Relaxed structures: amorphous Al40Hf38La22 oxide

A learned potential made each cell by melting and quenching, and DFT then relaxed it at 0 K.

A cell of the glass, with its volume free (Al14Hf14La8O61), relaxed in r2SCAN+rVV10:
97
Lattice="10.738 0 0 0 10.738 0 0 0 10.738" pbc="T T T"
O 1.53 6.428 0.042
Al 4.228 2.963 0.208
O 0.202 0.628 0.298
O 2.834 4.342 0.312
O 6.657 6.064 0.392
O 10.573 8.375 0.424
O 5.507 1.57 0.483
Hf 8.527 5.241 0.543
Al 1.895 0.642 0.564
O 2.861 2.044 1.033
La 4.297 6.074 1.117
O 8.005 9.257 1.097
O 5.272 3.893 1.29
O 8.704 1.517 1.373
Hf 6.953 2.571 1.692
Al 1.976 3.595 1.729
O 0.333 2.918 1.773
Hf 0.732 6.952 1.818
O 2.67 7.673 1.937
O 9.513 6.283 1.975
O 4.759 9.688 2.02
O 2.112 10.437 2.031
O 8.249 4.082 2.349
La 10.184 10.632 2.524
Al 3.168 9.164 2.604
Hf 6.783 9.561 2.581
O 1.266 5.165 2.666
O 6.576 0.826 2.904
La 4.21 1.481 2.964
O 2.928 3.41 3.233
Hf 10.021 3.74 3.339
O 6.347 7.702 3.297
O 0.189 8.157 3.344
O 4.024 5.785 3.64
O 8.315 9.704 3.85
O 5.852 3.053 3.864
La 8.703 7.308 3.994
O 9.683 1.98 4.145
Al 2.306 4.819 4.202
O 3.314 8.72 4.348
Al 4.947 4.414 4.481
O 0.595 10.381 4.642
O 3.187 0.738 4.774
O 0.794 3.818 4.839
O 9.367 5.164 4.803
Hf 4.937 7.313 4.812
La 7.551 1.287 5.076
Hf 1.156 8.553 5.136
O 6.163 5.603 5.179
O 1.569 6.203 5.398
O 3.54 4.34 5.631
O 5.72 8.997 5.596
La 1.192 1.567 5.712
Al 0.126 5.07 6.02
O 10.162 7.955 5.974
Hf 4.042 10.246 6.07
O 5.731 0.588 6.388
O 7.593 3.114 6.542
Hf 7.609 5.038 6.52
O 3.977 6.979 6.595
O 2.237 9.282 6.676
Al 2.787 5.515 6.774
O 8.387 10.522 6.883
O 9.482 5.436 7.203
O 7.468 7.371 7.218
O 1.286 4.49 7.298
O 2.948 0.922 7.382
Hf 6.672 9.619 7.43
O 0.486 0.284 7.719
Hf 9.489 7.411 7.76
O 4.566 9.252 7.955
Al 9.571 0.088 8.174
Al 1.997 10.223 8.205
O 6.637 5.015 8.254
Al 3.619 7.64 8.324
O 2.939 5.925 8.511
O 0.407 6.763 8.591
La 6.679 2.5 8.708
O 6.369 0.311 8.847
Al 2.77 1.938 8.824
O 9.628 9.191 8.914
O 9.052 1.528 9.017
O 2.264 8.676 9.141
O 4.225 2.81 9.188
Hf 6.586 6.777 9.265
O 1.319 2.764 9.389
Hf 1.343 4.851 9.379
O 7.062 8.76 9.388
O 2.701 0.352 9.757
O 8.674 6.848 9.82
O 4.727 7.382 9.759
Al 0.941 7.819 9.87
La 5.03 10.051 10.245
O 10.221 4.447 10.366
Al 8.819 8.596 10.419
Hf 9.89 2.332 10.639
O 7.827 3.395 10.643

A cell of the glass, with its volume free (Al14Hf14La8O61), relaxed in r2SCAN+rVV10:
97
Lattice="10.8297 0 0 0 10.8297 0 0 0 10.8297" pbc="T T T"
O 5.714 6.762 0.118
O 8.101 8.816 0.124
Hf 1.227 9.975 0.207
O 7.735 5.568 0.497
Hf 3.872 6.021 0.596
Al 3.592 2.802 0.836
Al 0.47 6.884 0.833
Al 9.299 5.009 0.889
O 8.084 0.876 1.186
O 1.822 2.943 1.25
O 3.072 9.677 1.162
Hf 9.817 1.814 1.307
O 5.906 9.607 1.292
Al 7.627 10.017 1.291
O 4.422 1.399 1.477
O 2.068 6.481 1.51
O 4.413 4.192 1.566
O 0.212 0.166 1.677
O 8.844 3.527 1.673
O 0.671 8.502 1.793
O 9.967 6.299 1.91
Al 4.646 10.578 2.122
La 6.479 2.66 2.216
La 6.995 6.988 2.197
O 4.393 7.004 2.422
Hf 2.66 8.155 2.714
O 8.318 9.385 2.813
Al 1.469 2.549 2.956
O 6.075 0.38 3.184
O 10.566 2.381 3.216
Hf 10.444 9.607 3.213
O 6.453 4.645 3.435
O 3.979 9.678 3.531
O 2.372 1.344 3.775
O 1.896 3.857 4.035
La 3.977 5.09 4.036
La 10.764 5.436 3.976
O 1.503 9.516 4.083
O 8.356 6.42 4.169
O 2.212 6.821 4.213
O 7.595 2.011 4.412
O 10.356 8.027 4.377
Al 2.8 10.632 4.384
Hf 7.444 10.637 4.425
O 9.505 0.111 4.495
O 4.58 2.552 4.771
Hf 9.662 2.084 5.231
Hf 7.364 4.989 5.202
O 9.227 4.046 5.35
O 5.539 6.142 5.395
O 7.269 8.828 5.436
Al 6.101 2.133 5.485
Hf 2.691 2.48 5.676
Hf 9.005 7.685 5.816
O 2.903 0.216 6.067
O 0.648 2.159 6.067
La 1.451 7.851 6.126
O 6.465 0.53 6.164
O 10.543 6.254 6.155
O 3.113 4.37 6.341
O 4.149 8.589 6.414
O 6.539 3.516 6.463
Hf 5.902 7.704 6.471
O 7.742 6.378 6.723
O 8.988 1.402 7.071
O 9.964 8.717 7.248
Al 3.466 9.928 7.294
Al 7.414 0.71 7.71
O 3.071 2.223 7.68
O 1.902 6.231 8.03
La 10.127 5.17 8.126
O 2.124 9.076 8.099
Al 6.508 3.482 8.241
La 0.318 1.323 8.369
Hf 3.149 4.272 8.368
O 6.086 7.539 8.417
O 7.624 9.982 8.467
O 4.392 10.681 8.553
O 6.521 1.831 8.678
O 1.128 3.618 8.718
O 5.283 4.718 8.735
O 7.953 4.347 8.782
Al 3.554 1.274 9.105
Al 2.062 7.595 9.098
O 8.856 6.898 9.159
Hf 9.143 8.933 9.173
Hf 7.012 6.026 9.468
O 10.413 10.379 9.814
O 2.093 0.582 9.878
O 3.882 2.724 9.959
La 5.309 9.023 9.984
O 3.464 7.544 10.084
O 0.693 7.951 10.196
O 2.614 4.845 10.344
O 10.58 2.497 10.479
Al 1.093 3.804 10.531
O 10.78 5.194 10.719

A cell of the glass, with its volume free (Al14Hf14La8O61), relaxed in r2SCAN+rVV10:
97
Lattice="10.6695 0 0 0 10.6695 0 0 0 10.6695" pbc="T T T"
Al 4.221 9.26 0.151
O 0.882 10.449 0.241
O 2.066 2.942 0.54
Al 5.154 5.038 0.541
O 8.629 10.513 0.473
La 6.713 1.195 0.671
O 3.718 0.267 0.845
O 6.66 5.816 0.836
O 3.699 5.961 0.803
O 2.63 8.494 0.809
O 1.223 5.845 1.125
Al 6.797 7.55 1.113
O 7.871 3.216 1.277
O 5.201 8.334 1.387
O 10.594 8.346 1.464
Hf 9.894 3.262 1.681
O 4.842 3.823 1.786
Hf 10.122 10.339 1.87
O 0.062 1.508 1.985
Hf 2.727 4.026 2.059
Al 4 0.639 2.55
O 9.541 5.214 2.517
Hf 3.517 7.623 2.497
Hf 0.186 6.755 2.677
O 7.549 7.447 2.657
O 5.716 1.002 2.825
O 0.921 3.774 3.034
O 3.078 2.088 3.078
La 7.116 4.63 3.097
O 8.368 10.382 3.101
O 3.096 5.65 3.255
O 3.746 9.781 3.351
O 9.172 2.885 3.664
O 1.751 7.812 3.68
Al 8.065 8.719 3.668
O 0.447 10.175 3.698
Al 10.244 4.431 4.197
O 9.608 8.023 4.236
La 0.946 1.665 4.325
Hf 7.035 0.708 4.4
O 4.363 7.483 4.36
O 0.53 5.894 4.607
O 6.805 2.687 4.822
O 6.797 9.214 4.818
La 4.291 2.887 5.037
O 8.647 4.962 4.985
O 5.507 5.053 5.098
Hf 4.63 9.312 5.142
Hf 2.635 6.304 5.152
Hf 0.657 8.923 5.237
O 5.292 0.608 5.477
O 10.567 3.355 5.64
O 2.554 4.457 5.762
O 2.684 9.231 5.901
O 8.363 0.899 6.041
Hf 8.49 3.105 5.985
O 2.624 1.561 6.157
La 8.428 6.774 6.277
O 0.345 0.071 6.374
O 1.366 7.343 6.79
O 9.869 8.632 6.825
O 3.859 6.626 6.912
Hf 5.429 5.273 7.003
O 7.31 4.357 7.138
Al 9.242 10.374 7.099
O 4.933 9.207 7.217
Al 1.746 0.652 7.345
O 4.589 3.446 7.341
La 0.917 4.312 7.469
O 9.393 3.014 7.837
O 6.607 6.783 7.754
Hf 3.06 8.307 7.806
La 5.493 0.996 7.937
O 9.895 6.013 7.974
O 7.74 9.573 8.035
Al 0.098 7.546 8.145
O 2.481 10.209 8.544
O 1.15 1.856 8.597
O 9.568 0.313 8.728
Hf 6.176 8.468 8.728
Al 10.074 1.926 9.015
Al 3.93 3.653 8.977
O 2.578 4.778 9.185
O 6.962 2.138 9.273
O 1.637 7.409 9.338
O 3.869 1.965 9.369
La 7.905 4.241 9.443
O 5.315 4.584 9.534
O 4.287 8.002 9.454
O 10.191 8.524 9.51
Al 8.756 9.557 9.656
O 5.538 10.188 9.851
O 9.941 3.06 10.334
O 7.497 8.23 10.306
Hf 2.256 1.204 10.35
Al 2.314 6.088 10.38
Al 0.978 8.674 10.657

A cell of the glass, with its volume free (Al16Hf14La8O64), relaxed in r2SCAN+rVV10:
102
Lattice="10.9756 0 0 0 10.9756 0 0 0 10.9756" pbc="T T T"
O 0.861 5.729 0.148
O 10.29 0.973 0.151
O 3.974 3.718 0.617
O 7.739 10.526 0.611
Al 9.497 10.456 0.556
O 8.489 5.117 0.739
O 1.562 8.712 0.914
O 7.364 2.684 1.34
O 4.243 0.071 1.359
O 7.18 7.387 1.353
O 10.015 7.334 1.477
Hf 6.375 0.981 1.71
O 1.161 3.255 1.735
O 4.37 7.824 1.776
O 10.113 9.953 2.117
O 5.853 5.219 2.182
Al 4.461 9.561 2.222
Al 5.793 6.957 2.342
La 0.253 5.429 2.437
Al 8.595 7.536 2.439
Hf 7.708 4.35 2.453
O 9.621 3.568 2.564
O 2.894 5.682 2.609
Hf 4.169 4.037 2.72
Hf 1.065 9.625 2.727
O 1.777 0.502 2.773
O 5.255 2.214 2.872
Al 1.353 2.143 3.046
O 5.831 10.28 3.132
O 8.473 0.812 3.154
Al 2.927 7.39 3.195
O 3.106 9.269 3.315
O 8.686 6.102 3.537
O 1.151 7.651 3.562
O 8.236 8.796 3.6
O 2.808 2.877 3.756
Al 9.223 10.259 3.76
Hf 9.295 2.345 4.116
O 5.783 7.425 4.073
La 3.91 0.743 4.336
O 7.649 3.536 4.299
O 0.303 2.326 4.409
O 10.883 10.145 4.485
O 4.809 4.714 4.576
O 0.09 5.399 4.855
Hf 6.613 9.292 4.901
O 3.211 7.023 4.951
Al 9.444 6.115 5.192
Al 4.794 6.357 5.172
O 8.159 10.585 5.448
Hf 1.218 7.043 5.676
O 4.894 10.008 5.785
La 2.127 3.467 5.998
O 10.19 7.545 5.96
Al 0.7 10.303 6.048
O 2.274 0.167 6.079
O 9.215 2.334 6.168
O 4.22 2.389 6.184
La 6.481 3.99 6.255
O 8.343 5.609 6.479
O 7.076 8.322 6.543
O 1.596 8.821 6.611
O 5.484 6.098 6.75
O 1.772 5.678 7.047
O 6.66 1.751 7.129
Hf 8.316 0.717 7.205
O 10.381 10.59 7.246
Hf 3.442 9.824 7.271
O 0.968 2.199 7.454
Al 10.323 2.783 7.477
Al 4.995 1.907 7.683
O 10.416 4.498 7.662
Al 6.01 7.502 7.657
La 9.152 8.564 7.853
O 4.439 8.213 8.004
Al 8.994 5.396 8.094
O 4.422 0.4 8.267
O 9.385 1.821 8.624
O 7.678 10.417 8.649
O 5.041 3.305 8.703
Hf 0.917 5.442 8.911
O 7.217 7.439 8.976
O 9.911 6.57 9.115
La 0.59 0.527 9.246
O 7.837 4.66 9.162
O 1.443 7.398 9.261
O 2.652 9.966 9.295
O 2.793 4.767 9.515
O 0.347 3.523 9.829
Al 4.476 4.324 9.956
Al 6.728 10.416 10.126
La 3.561 7.731 10.181
O 10.085 9.369 10.203
Hf 3.985 0.242 10.307
O 5.318 5.833 10.291
O 2.462 1.589 10.377
O 5.241 9.465 10.369
Hf 7.252 6.136 10.474
O 5.917 1.009 10.599
La 9.14 2.966 10.735
Hf 0.163 7.716 10.832
Hf 1.977 3.428 10.954
